Relaxed surfaces of HfAl4C4 (P-3m1)

Miller indices refer to the conventional cell with roughly a = 3.3 Å, c = 10.9 Å. A slab's termination, or an adsorbate's site, needn't be the most stable one. Unless it was free, the lattice is the bulk crystal's, which may come from another functional.

A (0001) slab (4 Al, 4 C and 1 Hf atoms), relaxed in r2SCAN:
9
Lattice="3.3314 0 0 -1.6657 2.8851 0 0 0 24.1072" pbc="T T F"
Al 1.666 0.962 7.595
C 0 1.923 7.808
Al 0 1.923 9.756
C 1.666 0.962 10.701
Hf 0 0 12.054
C 0 1.923 13.406
Al 1.666 0.962 14.351
C 1.666 0.962 16.299
Al 0 1.923 16.512
